Relaxed structures: amorphous Ga30Si30W20Zn20 oxide

A learned potential made each cell by melting and quenching, and DFT then relaxed it at 0 K.

A cell of the glass, with its volume free (Ga10O63Si10W7Zn7), relaxed in r2SCAN+rVV10:
97
Lattice="11.3464 0 0 0 11.3464 0 0 0 11.3464" pbc="T T T"
O 11.014 3.431 0.034
O 9.86 11.321 0.042
O 8.769 6.636 0.077
Zn 1.797 7.083 0.108
O 5.333 9.998 0.389
O 2 5.193 0.479
O 6.239 4.97 0.639
Si 9.886 7.749 0.603
Zn 11.334 5.078 0.81
O 11.27 6.975 0.816
O 4.066 3.588 0.887
O 2.521 8.619 0.991
Si 6.681 10.66 1.014
O 7.045 0.861 1.06
Zn 0.982 2.55 1.065
W 1.951 10.297 1.111
Ga 7.467 6.102 1.249
O 0.698 0.695 1.307
O 0.152 9.766 1.515
Si 10.662 11.213 1.463
Si 5.162 4.424 1.678
O 8.833 2.938 1.878
O 9.186 8.393 1.935
O 6.699 7.492 2.132
O 4.314 5.739 2.343
Ga 8.161 1.269 2.5
O 7.144 10.053 2.461
O 2.818 10.999 2.502
O 9.683 0.255 2.652
O 10.889 4.515 2.681
O 8.39 5.393 2.708
Si 7.76 8.58 2.726
O 1.817 2.67 2.921
Si 9.353 4.068 2.948
O 5.847 3.801 2.999
O 4.715 1.486 3.117
Ga 2.962 1.318 3.373
Si 5.783 2.39 3.894
O 7.209 1.662 3.967
Zn 0.896 3.924 3.957
W 4.134 6.242 4.083
O 3.638 7.86 4.063
Zn 7.538 6.142 4.241
O 7.896 8.185 4.275
O 9.187 3.67 4.501
O 2.795 5.331 4.866
O 5.713 6.116 5.061
O 2.833 0.792 5.171
O 5.295 2.889 5.351
O 0.253 4.83 5.529
O 8.653 6.184 5.842
Ga 9.789 4.743 5.864
O 4.458 9.784 5.896
Ga 8.479 8.048 6.047
O 1.644 9.913 6.257
O 7.369 10.674 6.326
O 9.888 9.028 6.371
Ga 1.671 5.521 6.462
W 2.997 11.007 6.548
O 6.648 8.159 6.784
O 1.466 7.29 6.882
Ga 5.482 2.21 6.999
Ga 5.873 6.472 6.969
W 5.923 10.067 7.021
O 10.041 0.782 7.116
O 4.963 0.413 7.208
O 7.3 2 7.397
O 9.655 3.678 7.39
O 4.235 5.977 7.504
Ga 10.095 10.297 7.582
O 2.247 4.379 7.709
O 2.4 0.698 7.898
W 9.015 2.068 7.863
O 6.959 5.447 8.005
W 1.655 8.614 8.128
O 4.651 3.277 8.161
O 3.237 9.469 8.168
Si 3.751 4.604 8.284
O 0.309 9.768 8.491
O 9.256 6.795 8.681
O 6.007 9.843 8.81
O 8.91 10.473 8.964
W 7.908 6.047 9.456
O 9.096 1.936 9.599
O 1.741 7.662 9.611
Zn 2.424 1.189 9.689
O 3.693 4.892 9.89
O 6.594 7.28 10.073
O 8.317 4.468 10.159
Ga 6.123 8.993 10.405
Si 9.174 10.166 10.491
O 2.249 2.709 10.746
O 10.009 8.806 10.735
O 2.369 10.996 10.872
Si 2.984 4.108 11.112
Zn 9.193 3.071 11.213
O 7.692 9.888 11.195

A cell of the glass, with its volume free (Ga10O65Si11W7Zn7), relaxed in r2SCAN+rVV10:
100
Lattice="11.4623 0 0 0 11.4623 0 0 0 11.4623" pbc="T T T"
O 0.759 4.232 0.035
O 7.824 0.238 0.072
Si 5.1 1.985 0.057
O 5.16 3.527 0.323
O 1.068 7.422 0.255
O 8.462 6.703 0.51
O 0.939 10.247 0.55
O 1.207 1.71 0.81
O 9.575 2.97 0.842
Ga 9.346 5.022 1.034
O 3.59 8.304 1.147
O 5.665 1.094 1.297
Zn 1.313 5.624 1.345
O 9.466 9.557 1.392
O 5.161 6.2 1.465
Ga 1.927 8.965 1.526
Si 7.145 0.495 1.563
Ga 6.954 6.451 1.559
Ga 0.732 0.192 1.776
Zn 4.459 4.384 1.851
O 10.868 5.29 2.115
Si 9.62 2.039 2.21
O 10.562 0.752 2.25
O 7.851 4.943 2.299
O 6.99 10.531 2.268
O 8.075 1.537 2.388
O 6.729 8.073 2.445
O 2.692 4.917 2.482
W 8.385 9.044 2.714
Zn 4.66 7.92 2.809
O 1.988 10.78 2.807
O 1.347 7.91 2.94
O 9.155 7.452 3.208
O 10.061 3.111 3.369
O 5.037 3.26 3.449
O 4.259 9.761 3.471
Si 10.864 4.52 3.584
Zn 5.955 10.435 4
Ga 8.004 4.915 4.138
O 4.048 6.572 4.053
O 8.706 9.952 4.143
Si 2.957 10.478 4.123
O 0.845 4.53 4.201
W 2.666 5.45 4.343
O 6.275 0.766 4.457
O 9.807 5.318 4.619
Si 1.225 8.146 4.564
W 5.918 2.469 4.767
O 7.502 3.337 4.919
O 6.97 6.208 4.893
Ga 9.884 7.226 4.881
O 2.138 9.393 5.025
O 3.376 0.214 5.109
O 11.196 8.387 5.085
O 6.262 8.826 5.093
O 1.705 6.763 5.298
O 3.312 4.333 5.457
W 6.904 7.581 6.148
O 8.721 7.549 6.246
O 5.163 2.52 6.363
Zn 3.596 11.11 6.858
O 5.654 6.525 7.139
O 6.945 8.761 7.645
O 3.777 9.516 7.786
Zn 5.064 2.419 8.273
O 3.85 0.949 8.394
O 4.012 5.248 8.632
O 6.22 3.849 8.728
W 5.928 5.609 8.754
O 7.701 6.128 8.765
O 1.48 5.961 9.048
Si 6.974 9.319 9.143
O 7.264 10.931 9.096
O 0.97 9.174 9.277
Si 3.946 9.201 9.332
O 8.368 1.925 9.471
O 2.368 3.451 9.549
Si 2.767 5.049 9.602
Si 3.191 0.533 9.816
O 1.568 0.754 9.755
O 11.073 2.484 9.848
O 10.627 7.221 9.797
O 5.515 9.04 9.801
W 0.929 7.502 9.931
O 3.154 7.879 9.921
Si 7.423 0.776 10.025
O 8.146 8.62 10.039
Ga 8.796 6.733 10.13
O 10.248 11.133 10.105
O 5.942 1.475 10.179
O 3.426 10.469 10.241
Ga 0.485 10.745 10.228
Ga 9.39 3.044 10.399
O 5.635 6.377 10.359
O 9.371 4.851 10.595
W 1.115 2.687 10.754
Zn 9.211 9.944 11.03
O 3.6 1.509 11.058
O 3.012 5.493 11.144
Ga 4.144 6.953 11.443

A cell of the glass, with its volume free (Ga12O66Si10W7Zn7), relaxed in r2SCAN+rVV10:
102
Lattice="11.3599 0 0 0 11.3599 0 0 0 11.3599" pbc="T T T"
O 8.592 3.394 0.197
Zn 2.869 10.629 0.295
Ga 2.514 7.026 0.403
O 4.054 3.677 0.452
Si 9.459 2.07 0.762
Zn 0.895 1.286 0.92
O 1.029 10.794 0.909
O 10.96 2.573 1.039
Ga 7.839 4.938 1.063
O 5.995 5.301 1.157
O 2.598 8.663 1.243
O 5.558 8.712 1.581
O 8.203 6.789 1.773
O 10.852 8.243 1.785
Ga 1.002 9.298 1.916
O 3.917 11.136 1.891
O 8.73 1.441 2.047
O 2.458 5.917 1.95
Zn 6.07 6.985 2.141
W 9.247 8.057 2.577
O 8.375 9.569 2.641
W 4.828 9.875 2.724
O 7.994 4.25 2.863
O 1.426 3.574 3.236
Ga 8.465 2.536 3.423
W 1.901 5.374 3.534
O 6.068 10.729 3.624
O 0.734 1.077 3.675
O 0.826 9.602 3.778
O 0.55 6.359 3.901
O 3.871 8.909 3.932
O 6.344 6.686 4.019
O 10.118 3.127 4.164
Ga 7.087 5.038 4.266
O 9.411 7.596 4.264
Zn 7.908 10.847 4.306
W 0.404 2.697 4.608
O 9.864 10.885 4.575
O 7.643 1.539 4.68
O 3.211 5.658 4.729
O 5.85 3.777 4.772
W 0.239 10.935 4.837
O 2.553 11.079 5.167
Zn 7.733 7.512 5.338
O 4.678 1.136 5.605
Ga 6.161 2.145 5.573
Ga 3.415 9.463 5.609
O 2.311 2.347 5.66
O 0.901 4.175 5.699
Zn 4.685 5.017 5.727
O 7.371 9.31 5.695
O 8.006 5.592 5.821
Si 3.174 0.989 5.992
O 11.294 1.493 5.999
O 2.273 8.14 6.238
O 0.454 10.485 6.563
O 4.844 9.662 6.705
O 6.86 0.168 6.765
Si 2.089 3.736 6.848
Si 6.43 9.938 6.842
O 3.71 3.844 7.028
O 5.849 5.238 7.287
Si 7.478 5.482 7.39
O 6.236 2.481 7.521
O 2.721 0.617 7.565
Ga 0.808 0.855 7.59
O 1.87 5.355 7.602
W 1.91 7.173 7.712
O 1.222 2.881 7.973
O 7.815 6.934 8.019
Si 6.903 1.1 8.106
O 8.199 4.278 8.168
Ga 5.086 3.814 8.402
O 0.293 7.579 8.432
O 6.863 9.584 8.387
O 8.43 1.206 8.575
O 11.069 0.472 8.942
O 3.087 7.616 8.859
O 5.874 0.46 9.174
Zn 3.905 0.673 9.167
Si 9.794 1.291 9.44
O 3.922 2.61 9.391
O 10.23 2.889 9.437
Ga 0.482 3.846 9.415
O 10.725 5.363 9.558
Ga 8.986 4.319 9.798
Ga 8.007 7.272 9.808
O 5.684 4.604 9.945
Si 11.043 6.975 9.905
W 6.035 9.878 10.086
O 9.726 7.827 10.187
O 4.213 10.245 10.276
O 6.498 8.147 10.444
O 1.818 3.907 10.581
O 8.177 5.683 10.735
Si 3.074 2.896 10.776
O 0.908 7.02 10.914
O 9.43 0.925 10.961
O 4.017 6.314 11.111
O 2.566 1.402 11.185
Si 4.907 4.994 11.304
O 6.977 10.667 11.263

A cell of the glass, with its volume free (Ga10O65Si11W7Zn7), relaxed in r2SCAN+rVV10:
100
Lattice="11.3906 0 0 0 11.3906 0 0 0 11.3906" pbc="T T T"
O 2.733 10.408 0.045
O 10.209 10.91 0.421
O 5.101 0.027 0.474
O 7.769 0.264 0.536
Si 6.366 1.041 0.757
O 5.078 4.438 0.88
O 1.253 6.979 0.924
O 1.646 3.242 1.031
O 10.1 7.923 1.144
Zn 1.491 5.147 1.282
O 7.829 4.316 1.388
O 10.82 4.758 1.436
O 9.502 2.326 1.475
O 0.851 9.31 1.712
W 9.941 0.645 1.819
Si 0.184 7.843 1.825
Zn 1.917 10.724 2.045
O 6.227 1.542 2.265
W 9.373 4.33 2.311
O 0.199 0.856 2.435
Si 4.52 4.498 2.354
O 2.875 0.799 2.51
O 3.09 5.351 2.555
Zn 1.707 2.308 2.787
Ga 4.543 1.366 2.911
O 4.014 3.111 3.101
O 9.082 5.965 3.102
O 9.045 11.333 3.211
O 5.54 5.216 3.42
O 11.317 7.344 3.355
O 9.793 3.454 3.866
O 1.271 3.686 4.093
Si 9.877 7.038 4.078
O 4.872 0.098 4.279
Ga 2.645 4.865 4.314
O 8.932 8.325 4.304
O 2.404 9.235 4.69
Ga 8.595 11.119 4.974
Ga 11.152 3.338 5.126
O 6.06 7.265 5.097
O 7.442 4.72 5.205
O 2.025 6.402 5.174
W 5.903 5.469 5.258
O 7.341 1.138 5.358
O 10.215 6.26 5.435
O 7.114 10.084 5.428
O 0.033 1.581 5.526
O 4.104 4.604 5.45
Ga 7.534 8.307 5.489
W 5.79 0.316 5.776
W 2.199 8.029 5.898
O 9.881 10.917 6.221
O 4.918 1.692 6.488
Si 10.579 0.903 6.713
O 11.14 4.276 6.74
Zn 4.002 3.322 6.872
Ga 9.42 6.156 7.045
O 3.648 7.988 7.045
O 0.825 8.434 6.966
O 9.419 1.982 7.135
O 8.073 7.549 7.069
O 5.174 10.496 7.093
O 2.106 3.299 7.185
O 5.815 5.387 7.177
O 8.621 4.64 7.725
O 0.086 0.671 8.097
W 0.915 4.132 8.169
O 6.97 2.369 8.252
O 1.276 5.865 8.358
W 8.582 3.043 8.533
O 10.219 7.006 8.499
Zn 8.756 8.318 8.624
O 4.519 3.708 8.696
Si 5.34 5.13 8.729
Ga 0.56 7.671 8.73
Si 3.838 7.82 8.697
Si 5.377 10.422 8.699
O 10.824 3.085 9.005
O 4.317 6.35 9.043
O 6.827 10.967 9.051
O 4.942 8.934 9.165
Zn 5.338 2.075 9.299
O 4.336 0.139 9.386
Si 10.951 1.466 9.416
O 2.412 8.084 9.37
O 9.382 1.097 9.628
O 1.759 3.627 9.833
O 6.47 5.125 9.848
O 0.176 8.876 10.085
O 8.716 9.385 10.114
O 8.467 3.486 10.243
Ga 8.228 11.158 10.213
O 0.576 1.429 10.674
Si 3.751 0.135 10.967
O 3.168 1.653 10.976
O 6.195 2.235 11.043
Si 1.789 2.507 11.001
Zn 1.832 8.716 11.17
Ga 10.17 9.118 11.204
Ga 6.686 4.072 11.329

A cell of the glass, with its volume free (Ga10O63Si10W7Zn7), relaxed in r2SCAN+rVV10:
97
Lattice="11.0712 0 0 0 11.0712 0 0 0 11.0712" pbc="T T T"
O 9.489 0.345 0.126
O 10.48 5.968 0.136
O 8.049 2.969 0.266
O 5.572 4.722 0.339
Si 4.293 5.717 0.303
O 5.064 2.187 0.918
W 10.51 10.02 0.881
Zn 7.019 1.451 1.091
O 0.437 8.359 1.245
Ga 7.175 9.259 1.223
O 10.55 3.393 1.335
O 3.605 9.214 1.34
O 9.037 9.15 1.459
Zn 6.947 4.22 1.635
O 3.86 6.6 1.58
W 10.063 5.046 1.669
O 8.361 5.536 1.719
O 6.042 8.011 1.799
Si 4.473 8.038 2.125
O 0.389 10.899 2.167
O 6.875 10.87 2.217
O 0.244 5.845 2.729
O 7.447 2.625 2.829
O 5.658 4.806 3.133
Zn 0.323 7.966 3.129
O 2.62 4.324 3.376
O 9.335 4.144 3.697
O 4.275 8.081 3.712
O 10.119 1.471 3.781
Si 6.881 10.609 3.86
Ga 0.226 0.037 4.033
O 7.851 9.314 4.049
Ga 1.498 5.585 4.114
O 9.486 7.174 4.074
W 8.628 2.357 4.188
W 4.291 4.403 4.172
O 10.486 9.455 4.233
O 1.561 7.367 4.496
O 5.431 10.296 4.471
O 7.627 0.786 4.602
Si 9.146 8.636 4.73
Ga 9.613 5.534 4.863
O 4.659 2.935 4.972
Si 4.741 8.893 5.08
O 1.425 0.203 5.369
O 0.251 4.92 5.367
O 3.855 5.7 5.398
O 3.349 9.171 5.855
O 8.698 2.809 5.957
O 5.884 8.159 5.956
O 8.403 5.628 6.25
Ga 1.99 8.033 6.252
O 8.994 8.5 6.316
O 0.419 2.943 6.851
Si 0.939 10.934 6.888
O 10.456 0.341 6.981
O 1.12 6.494 7.048
O 0.732 9.264 7.097
Ga 9.934 2.063 7.233
Ga 3.897 5.641 7.234
W 0.9 4.684 7.291
Zn 6.901 9.164 7.287
O 5.633 5.096 7.354
W 7.248 5.813 7.614
O 2.652 4.365 7.719
O 3.398 7.294 7.785
Ga 10.025 8.875 7.829
O 1.827 0.383 8.157
O 7.204 7.397 8.292
O 5.801 10.347 8.261
O 8.654 9.936 8.398
O 10.927 4.672 8.704
O 8.938 2.014 8.769
O 7.959 4.829 8.959
O 10.191 7.465 9.011
O 5.454 3.135 9.272
Si 3.2 7.487 9.395
Ga 8.681 0.274 9.46
Zn 7.342 2.905 9.548
Zn 9.555 5.761 9.49
Si 1.736 1.004 9.676
O 3.309 9.035 9.742
Si 6.03 10.539 9.807
O 0.374 1.756 9.904
O 3.014 2.052 9.876
O 4.44 6.635 10.04
O 1.849 6.883 9.989
O 6.993 0.795 10.138
O 11.005 9.559 10.245
Ga 0.305 7.642 10.493
O 6.873 9.355 10.532
W 4.337 3.048 10.638
O 4.727 10.911 10.72
Zn 9.934 2.359 10.873
O 2.113 10.996 10.886
Si 3.416 10.026 11.011
O 3.199 4.502 11.064

A cell of the glass, with its volume free (Ga10O65Si11W7Zn7), relaxed in r2SCAN+rVV10:
100
Lattice="11.2843 0 0 0 11.2843 0 0 0 11.2843" pbc="T T T"
O 7.887 5.997 0.392
O 9.105 3.684 0.474
Si 9.445 5.264 0.559
O 11.107 5.403 0.715
Ga 3.088 5.776 0.69
Si 7.813 2.769 0.817
O 7.991 10.591 0.805
O 6.478 3.623 1.043
O 4.797 6.255 1.173
O 1.024 7.997 1.28
O 6.016 8.609 1.347
Ga 6.341 5.383 1.45
Ga 0.388 9.678 1.501
O 1.931 10.948 1.875
O 8.16 1.854 2.13
O 2.126 5.381 2.197
W 7.223 9.611 2.159
O 9.426 5.555 2.305
O 8.465 8.366 2.424
W 0.357 5.477 2.535
O 5.799 10.826 2.758
O 6.869 5.826 3.105
O 10.766 9.865 3.05
W 2.265 0.152 3.519
O 3.882 1.057 3.509
O 0.075 4.004 3.482
Si 8.324 5.382 3.569
O 0.157 6.83 3.642
Si 8.019 2.218 3.691
Zn 9.964 8.057 3.739
O 8.284 3.783 3.922
Si 5.428 0.549 3.964
O 0.896 1.126 3.974
O 7.77 10.171 4.043
Zn 9.624 10.947 4.014
O 6.538 1.712 4.194
O 2.362 9.799 4.339
O 9.27 1.478 4.456
O 8.941 6.273 4.744
Zn 10.86 2.625 4.757
O 3.736 7.724 5.391
O 5.089 11.122 5.41
O 6.42 7.916 5.452
O 9.632 8.863 5.515
Si 2.499 8.728 5.626
Ga 7.766 9.108 5.619
O 4.363 3.251 5.979
O 2.783 0.929 6.132
O 1.133 8.101 6.075
O 0.747 2.565 6.305
Si 5.114 7.484 6.278
O 9.641 3.731 6.477
O 7.223 4.19 6.482
Zn 8.765 5.669 6.521
O 5.125 5.887 6.609
Si 3.951 11.169 6.566
O 3.065 9.79 6.738
Ga 10.791 8.285 6.872
W 5.366 4.095 7.08
Si 1.71 1.615 7.192
O 8.919 1.106 7.262
O 7.701 9.806 7.31
W 8.272 2.791 7.436
Zn 0.015 3.81 7.502
O 10.298 6.607 7.581
O 6.407 2.344 7.698
O 5.019 8.332 7.679
O 10.63 9.704 8.032
O 0.903 0.588 8.091
O 7.717 6.212 8.105
Ga 9.078 10.723 8.111
O 4.484 11.214 8.08
O 2.547 2.621 8.165
O 4.643 4.04 8.694
Ga 3.819 9.431 8.732
Zn 6.486 9.287 8.782
O 8.661 3.364 8.998
O 0.405 4.759 8.968
Zn 5.717 1.155 9.089
Si 10.906 6.144 9.077
O 2.134 9.438 9.341
Ga 0.578 10.509 9.254
O 0.409 7.396 9.58
O 6.92 11.034 9.577
W 7.709 6.701 9.802
O 8.065 8.415 9.814
O 9.447 11.257 9.856
W 3.056 2.788 9.972
O 9.569 5.889 10.126
O 5.952 6.658 10.113
O 4.98 9.259 10.149
O 4.51 1.851 10.374
Si 8.058 0.147 10.641
O 1.817 1.825 10.67
Ga 1.462 8.269 10.762
O 7.637 1.672 10.948
O 2.969 4.316 10.924
O 3.074 7.291 10.925
O 0.305 9.976 10.984
Ga 4.868 7.793 11.242
